Relaxed crystal structures

ZrGe2O6 (P42/mnm), relaxed in r2SCAN+rVV10:
{"group": "P4_2/mnm", "cell": {"a": 4.571, "c": 8.976}, "sites": [["Zr", "2a", 0, 0, 0], ["Ge", "4e", 0, 0, 0.3332], ["O", "4f", 0.3199, 0.3199, 0], ["O", "8j", 0.2963, 0.2963, 0.3211]]}
